Crystal record: Mg3F2IBr3 (Fmm2)

This crystal was derived from Mg3F2I4 (I4/mmm; itself a randomly generated crystal) by replacing 75% of the I by Br in an ordered pattern.

The geometry is from LDA (VASP, 520 eV cutoff) under symmetry constraints. Single-point runs followed with the hybrid PBE0@PBE (GPAW). Values from the machine-learned potential PET-MAD-S 1.6 follow a separate relaxation.

Computing times, on virtual CPUs of a shared server
Method | k-points | One run
LDA (VASP) | 4×4×4 | not given
PBE0@PBE (GPAW) | 3×3×3 | 4.4 min on 4 CPUs
PET-MAD-S 1.6 | n/a | under 1 s on 1 CPU
One run is the wall time to compute the 9-atom cell from scratch, at fixed geometry with those k-points, plus any analysis of its bands, orbitals and charges, which differs between methods.

Spin-orbit coupling is left out of the properties listed below, though the crystal holds I. The formation energy's elemental references include the Br2 molecule and the I2 molecule.

Property | Method and value
Band gap (eV) | LDA gives 2.42, PBE0@PBE gives 4.47
Formation energy (eV/atom) | LDA gives −2.207, PET-MAD-S 1.6 gives −2.226
Volume per atom (Å³) | LDA gives 24.77, PET-MAD-S 1.6 gives 26.49
Bulk modulus (GPa) | PET-MAD-S 1.6 gives 29
Harmonic-mean electron mass (m_e) | LDA gives 0.377

In LDA the gap is direct; the valence edge is mainly I p and Br p; the conduction edge is mainly Mg s and Br s.

At 0 K, PET-MAD-S 1.6 finds no imaginary vibration in a supercell of 72 atoms.

Orthorhombic, Fmm2 (No. 42), with a = 7.475 Å, b = 11.281 Å, c = 10.574 Å
F 8b (1/4, 1/4, 0.2446)
Mg 4a (0, 0, 0.5007), 8c (0, 0.2415, 0.2473)
Br 8c (0, 0.2230, 0.4973), 4a (0, 0, 0.2576)
I 4a (0, 0, 0.7634)